Relaxed structures from a DFT study of the 180° domain wall on (10-10) in wurtzite Al0.796Sc0.204N

They can include metastable forms and reference structures, such as a clean host or a free molecule. Learned potentials proposed many of the starting structures, and made any amorphous part.

The alloy with the wall at one place (Al86N108Sc22), relaxed in r2SCAN+rVV10:
216
Lattice="9.9984 0 0 0 9.5949 0 0.0359 1.5377 24.9626" pbc="T T T"
Al 4.647 2.381 0.928
Al 9.67 2.379 0.943
N 2.743 2.502 0.853
N 7.752 2.461 0.892
N 2.631 8.541 0.869
N 7.717 8.557 0.864
Sc 9.835 8.624 0.927
Al 4.612 8.654 0.949
Al 4.712 5.506 0.966
Al 9.683 5.491 1.01
N 2.819 5.532 1.063
N 7.774 5.53 1.088
N 5.03 0.726 1.808
Sc 7.19 0.691 1.796
Sc 2.258 0.751 1.806
N 0.269 3.922 1.839
Al 2.159 3.978 1.823
N 5.249 7.096 1.848
N 0.15 0.823 1.883
N 5.282 3.918 1.853
Al 7.179 3.957 1.86
Al 2.196 7.036 1.937
Al 7.166 7.09 1.89
N 0.324 6.934 2
N 2.772 4.041 3.589
N 7.787 4.012 3.643
Al 4.635 0.665 3.679
Al 9.68 0.696 3.716
Al 9.685 3.938 3.665
Al 4.647 3.97 3.657
Al 4.678 7.083 3.673
N 7.774 7.089 3.719
N 2.773 0.556 3.759
N 7.799 0.596 3.765
N 2.772 7.102 3.759
Al 9.675 7.053 3.754
N 5.332 8.682 4.426
N 0.2 2.326 4.518
Sc 2.321 2.33 4.649
N 4.995 2.331 4.62
Sc 7.165 2.325 4.648
Al 2.179 5.497 4.6
N 5.281 5.511 4.607
Al 7.188 5.518 4.603
Al 7.21 8.646 4.607
N 0.226 8.671 4.643
N 0.263 5.483 4.666
Al 2.143 8.658 4.652
N 2.833 5.328 6.366
Al 4.715 5.421 6.447
N 7.731 5.452 6.435
Sc 4.819 8.675 6.421
N 2.746 8.77 6.435
Al 4.622 2.338 6.526
Sc 9.795 2.316 6.54
Al 9.643 5.503 6.472
Al 9.615 8.635 6.479
N 7.653 8.652 6.497
N 7.744 2.332 6.592
N 2.691 2.277 6.706
N 5.336 0.823 7.327
N 0.251 0.509 7.449
Al 7.211 0.734 7.396
N 5.259 3.888 7.414
Al 7.165 3.903 7.426
Sc 2.23 7.031 7.392
Al 7.179 6.993 7.409
N 0.143 7.075 7.39
Al 2.142 0.631 7.454
Al 2.2 3.93 7.461
N 0.319 4.082 7.482
N 5.248 6.925 7.488
Al 9.691 0.674 9.226
N 7.768 0.807 9.191
N 7.773 3.891 9.219
Al 9.68 3.945 9.238
N 7.802 6.901 9.182
Al 9.682 7.011 9.24
N 2.634 0.636 9.285
Sc 4.72 0.688 9.271
N 2.788 3.935 9.256
Al 4.685 3.929 9.252
Al 4.686 7.006 9.315
N 2.773 7.047 9.378
N 0.283 2.308 9.986
Al 2.175 2.322 10.08
Al 7.185 2.347 10.137
Al 7.178 5.408 10.144
N 5.293 2.422 10.203
N 0.296 5.476 10.207
Al 2.196 5.465 10.229
N 5.268 5.454 10.211
N 5.275 8.544 10.227
N 0.152 8.645 10.201
Al 2.118 8.633 10.181
Sc 7.339 8.652 10.182
N 2.752 2.417 11.872
N 7.828 5.323 11.908
N 2.763 8.553 11.928
N 7.654 2.28 11.973
Sc 9.74 2.28 12.002
Al 4.683 2.356 11.972
Al 4.666 5.469 12.024
Al 9.713 5.465 12.019
Al 4.66 8.612 11.995
N 2.759 5.475 12.055
Al 9.714 8.672 12.094
N 7.83 8.804 12.168
Al 2.19 3.891 12.905
N 5.278 3.886 12.902
Al 7.181 3.853 12.892
Al 2.161 7.073 12.9
N 5.19 7.068 12.918
N 5.129 10.287 12.919
Al 7.118 10.352 12.935
N 0.309 3.988 13.023
Sc 7.264 7.006 12.951
N 0.226 7.056 12.956
N 0.318 10.177 13.018
Sc 2.371 10.276 12.964
N 2.823 3.685 14.662
Al 4.691 3.802 14.682
N 7.765 3.892 14.727
Al 4.65 7.154 14.713
N 2.752 7.251 14.69
N 7.804 10.469 14.689
Al 9.693 3.909 14.824
Al 9.748 7.015 14.835
Al 4.687 10.281 14.838
Al 9.696 10.315 14.787
N 7.872 6.885 14.889
N 2.818 10.27 14.989
N 5.108 5.47 15.481
Al 7.181 2.349 15.627
Al 7.111 5.394 15.647
Sc 2.431 5.451 15.647
N 0.28 2.288 15.661
Al 2.208 2.261 15.7
N 5.261 2.289 15.656
N 0.329 5.461 15.721
N 0.169 8.684 15.723
Al 2.17 8.706 15.713
N 5.237 8.681 15.653
Sc 7.36 8.694 15.662
N 7.243 2.366 17.498
N 7.17 5.334 17.51
Al 0.367 2.272 17.56
N 2.288 2.281 17.603
Al 5.338 2.256 17.585
Al 0.454 5.449 17.595
Sc 5.082 5.424 17.568
Al 0.385 8.675 17.639
N 2.287 8.678 17.612
Al 5.292 8.71 17.567
N 2.425 5.428 17.748
N 7.188 8.659 17.661
N 9.731 3.874 18.318
Al 7.83 3.859 18.41
Sc 7.843 6.979 18.511
N 9.953 7.038 18.515
Al 2.806 7.117 18.544
N 4.687 7.212 18.457
Al 2.86 10.285 18.478
N 4.789 10.281 18.503
N 9.888 10.282 18.506
N 4.741 3.684 18.624
Al 2.868 3.774 18.583
Sc 7.811 10.328 18.552
N 7.36 3.836 20.317
Sc 0.236 3.859 20.335
N 2.295 10.297 20.313
N 2.308 3.808 20.367
Al 5.386 3.786 20.393
Al 0.399 7.082 20.385
N 2.346 7.07 20.406
Sc 5.231 7.092 20.428
Al 0.391 10.253 20.354
Al 5.32 10.298 20.398
N 7.297 7.064 20.51
N 7.204 10.281 20.508
Al 2.852 5.383 21.247
Al 2.834 8.741 21.248
N 9.783 8.665 21.212
N 9.726 2.139 21.317
Al 7.834 2.237 21.339
Al 2.884 2.255 21.281
N 4.791 2.256 21.327
N 4.74 5.296 21.327
Al 7.848 5.449 21.286
N 9.741 5.594 21.343
Al 7.862 8.694 21.285
N 4.698 8.824 21.372
N 2.235 5.329 23.009
N 7.238 5.292 23.034
Al 0.345 8.683 23.038
N 2.217 8.796 22.996
N 7.241 8.787 23.044
Al 0.377 2.25 23.092
N 2.281 2.258 23.11
Al 0.358 5.444 23.124
Al 5.361 5.372 23.11
Al 5.361 8.733 23.131
Al 5.365 2.25 23.152
N 7.262 2.267 23.162
N 9.769 10.254 23.848
Al 2.866 3.853 23.944
Al 2.845 10.258 23.945
N 4.79 3.83 24.007
Al 7.874 3.839 23.979
N 9.801 3.84 23.979
N 4.965 7.048 24.006
Sc 2.721 7.071 23.991
Sc 7.704 7.05 24.01
N 4.764 10.273 24.035
Al 7.869 10.265 23.952
N 9.95 7.08 24.054
